Relaxed point defects in LaNb7O12 (P21/c)

Each is one defect in a periodic cell, named by the atoms that it adds and removes. Nearby atoms may have rearranged, and its site needn't be the most stable one. Unless it was free, the lattice is the bulk crystal's, which may come from another functional.

One interstitial Mg atom (La4MgNb28O48, charge +2), loosely relaxed in r2SCAN:
81
Lattice="0 9.2244 0 -2.5681 0 10.0177 10.7969 0 0.0052" pbc="T T T"
O 10.746 4.667 0.117
O 4.508 2.287 0.191
Nb 4.351 5.872 0.324
Nb 9.031 3.394 0.392
La 3.439 0.168 0.546
O 9.154 6.974 0.583
O 7.496 2.089 0.781
Nb 7.472 5.692 0.923
Nb 1.369 3.416 1.181
O 1.044 6.986 1.258
O 5.725 0.018 1.431
O 5.771 4.609 1.423
Nb 10.361 8.547 1.597
O -0.463 2.365 1.865
Nb 4.031 3.519 1.859
Mg 10.306 5.797 1.881
O 3.95 7.134 1.888
O 8.569 9.202 2.015
O 2.577 2.109 2.217
O 8.793 4.565 2.163
Nb 2.478 5.765 2.352
Nb 6.954 1.15 2.665
O 0.844 0.019 2.841
O 6.917 6.731 2.805
O 0.747 4.584 2.862
O 5.46 2.502 3.161
O 9.939 7.174 3.153
Nb 5.428 8.116 3.173
Nb 9.882 3.375 3.531
O 3.682 4.628 3.602
O 3.707 9.206 3.632
O 8.2 2.439 3.752
Nb 8.104 8.076 3.836
Nb 2.036 1.104 4.115
O 1.94 6.72 4.233
La 6.021 4.758 4.49
O 0.529 2.487 4.552
Nb 0.43 8.068 4.633
Nb 5.11 1.243 4.733
O 4.97 6.886 4.842
O 9.51 0.057 4.959
O 9.513 4.627 4.97
O 3.255 2.374 5.249
Nb 7.772 1.19 5.392
Nb 3.081 7.992 5.36
O 7.753 6.793 5.453
La 2.171 4.507 5.601
O 6.256 2.532 5.81
Nb 6.239 8.151 5.962
Nb 0.084 1.182 6.185
O -0.126 6.847 6.208
O 4.488 4.63 6.444
O 4.5 0.009 6.46
Nb 9.078 5.686 6.623
O -1.721 2.265 6.785
Nb 2.75 1.127 6.886
O 2.667 6.732 6.91
O 7.339 4.704 7.08
O 7.462 0.058 7.165
O 1.274 2.529 7.218
Nb 1.144 8.104 7.355
Nb 5.746 3.495 7.686
O -0.438 0.102 7.931
O -0.544 4.669 7.86
O 5.642 7.153 7.861
O 4.226 2.121 8.147
Nb 4.162 5.744 8.179
O 8.641 6.809 8.175
Nb 8.653 1.143 8.317
O 2.404 0.002 8.613
O 2.409 4.649 8.607
O 7.044 2.23 8.809
Nb 6.831 5.8 8.845
Nb 0.679 3.558 9.094
O 0.634 7.168 9.255
La 4.685 9.127 9.45
O -0.84 2.179 9.553
Nb -0.869 5.829 9.633
Nb 3.816 3.395 9.693
O 3.688 6.981 9.849
O -2.549 0.04 9.968

One interstitial Mg atom (La4MgNb28O48, atomic moments summing to 1.8 μB), loosely relaxed in r2SCAN:
81
Lattice="0 9.2244 0 -2.5681 0 10.0177 10.7969 0 0.0052" pbc="T T T"
O -0.005 9.202 0.068
O 4.506 2.258 0.193
Nb 4.398 5.795 0.298
Nb 9.086 3.443 0.367
O 8.984 7.05 0.386
La 3.743 0.024 0.468
O 7.596 2.065 0.767
Nb 7.491 5.639 0.906
Nb 1.353 3.668 1.188
O 1.257 7.049 1.227
Mg 0.811 1.145 1.348
O 5.773 4.544 1.397
O 5.886 9.215 1.398
Nb 10.279 7.894 1.609
O -0.395 2.512 1.825
O 4.076 7.118 1.841
Nb 4.03 3.476 1.86
O 8.713 4.564 2.141
O 8.693 9.099 2.08
O 2.456 2.095 2.162
Nb 2.539 5.8 2.352
Nb 7.123 1.129 2.672
O 6.961 6.694 2.8
O 0.748 9.142 2.835
O 0.921 4.621 2.977
O 5.541 2.472 3.095
O 9.96 6.926 3.23
Nb 5.512 8.105 3.158
Nb -0.876 3.658 3.474
O 3.769 4.615 3.589
O 3.748 9.211 3.584
O 8.36 2.386 3.796
Nb 8.161 8.042 3.86
Nb 2.003 1.071 4.114
O 1.996 6.711 4.227
O 0.491 2.441 4.548
La 6.076 4.747 4.483
Nb 0.454 8.035 4.633
Nb 5.168 1.235 4.662
O 4.996 6.871 4.8
O -1.264 4.637 5.034
O -1.266 9.207 5.028
O 3.272 2.338 5.19
Nb 3.125 7.984 5.326
Nb 7.821 1.183 5.388
La 2.177 4.474 5.517
O 7.759 6.768 5.459
O 6.289 2.52 5.777
Nb 6.259 8.144 5.927
Nb 0.114 1.17 6.178
O -0.073 6.837 6.222
O 4.528 0.017 6.391
O 4.488 4.576 6.411
Nb 9.086 5.707 6.662
Nb 2.792 1.113 6.853
O -1.696 2.186 6.861
O 2.711 6.699 6.864
O 7.339 4.677 7.047
O 7.424 0.027 7.181
O 1.304 2.498 7.23
Nb 1.2 8.087 7.322
Nb 5.779 3.457 7.668
O 5.615 7.112 7.79
O -0.51 4.664 7.87
O -0.366 0.077 7.969
O 4.275 2.07 8.137
Nb 4.158 5.687 8.146
O 8.641 6.853 8.189
Nb -2.14 1.015 8.358
O 2.42 4.565 8.605
O 2.536 9.186 8.573
O 7.06 2.209 8.809
Nb 6.831 5.762 8.786
Nb 0.648 3.524 9.096
O 0.741 7.138 9.214
La 4.858 9.069 9.437
Nb -0.819 5.863 9.606
O -0.925 2.157 9.691
Nb 3.856 3.334 9.682
O 3.681 6.942 9.8
O 8.218 4.716 10.021

One interstitial Mg atom (La4MgNb28O48, charge +1, atomic moments summing to 0.9 μB), loosely relaxed in r2SCAN:
81
Lattice="0 9.2244 0 -2.5681 0 10.0177 10.7969 0 0.0052" pbc="T T T"
O 4.525 2.27 0.184
Nb 4.358 5.856 0.321
Nb 9.07 3.436 0.355
La 3.463 0.141 0.512
O 9.053 7.061 0.452
O 7.533 2.108 0.753
Nb 7.518 5.693 0.871
Nb 1.361 3.444 1.128
O 1.16 7.024 1.193
O 5.769 0.015 1.4
O 5.776 4.609 1.407
Nb 10.4 8.271 1.513
O -0.437 2.334 1.765
Nb 4.009 3.505 1.827
O 3.987 7.092 1.891
O 8.631 0.02 2.018
O 2.561 2.095 2.182
O 8.785 4.538 2.152
Nb 2.405 5.751 2.316
Nb 6.991 1.198 2.633
O 7.072 6.721 2.824
O 0.789 9.194 2.838
O 0.821 4.504 2.898
O 5.452 2.511 3.139
Nb 5.495 8.1 3.13
O 9.921 7.137 3.165
Nb -0.758 3.294 3.385
O 3.634 4.609 3.584
Mg 8.714 5.766 3.637
O 3.747 9.168 3.588
O 8.278 2.445 3.756
Nb 8.171 8.287 3.804
Nb 2.037 1.04 4.073
O 1.929 6.696 4.214
La 5.783 4.653 4.512
O 0.549 2.453 4.585
Nb 0.437 8.065 4.619
Nb 5.129 1.196 4.688
O 5.017 6.887 4.797
O 9.527 4.603 4.921
O -1.263 0.118 4.979
O 3.274 2.335 5.198
O 7.877 6.779 5.319
Nb 3.099 7.957 5.325
Nb 7.778 1.263 5.401
La 2.098 4.467 5.569
O 6.218 2.537 5.791
Nb 6.307 8.143 5.916
Nb 0.12 1.166 6.209
O -0.125 6.836 6.186
O 4.426 4.591 6.434
O 4.538 9.191 6.4
Nb -1.7 5.64 6.654
O -1.687 2.255 6.819
Nb 2.794 1.089 6.853
O 2.672 6.697 6.872
O 7.331 4.701 7.039
O 7.472 0.062 7.14
O 1.334 2.514 7.207
Nb 1.17 8.082 7.336
Nb 5.75 3.486 7.68
O -0.477 4.65 7.82
O 5.65 7.119 7.775
O -0.404 0.078 7.945
O 4.238 2.106 8.136
O 8.65 6.815 8.145
Nb 4.162 5.738 8.151
Nb -2.131 1.114 8.342
O 2.424 4.641 8.607
O 2.453 9.201 8.589
O 7.033 2.231 8.776
Nb 6.84 5.794 8.826
Nb 0.701 3.541 9.08
O 0.664 7.141 9.227
O -0.815 2.168 9.536
La 4.757 9.107 9.468
Nb -0.864 5.808 9.616
Nb 3.83 3.387 9.682
O 3.686 6.965 9.815
O 8.217 0.035 9.978
O 8.223 4.606 9.973
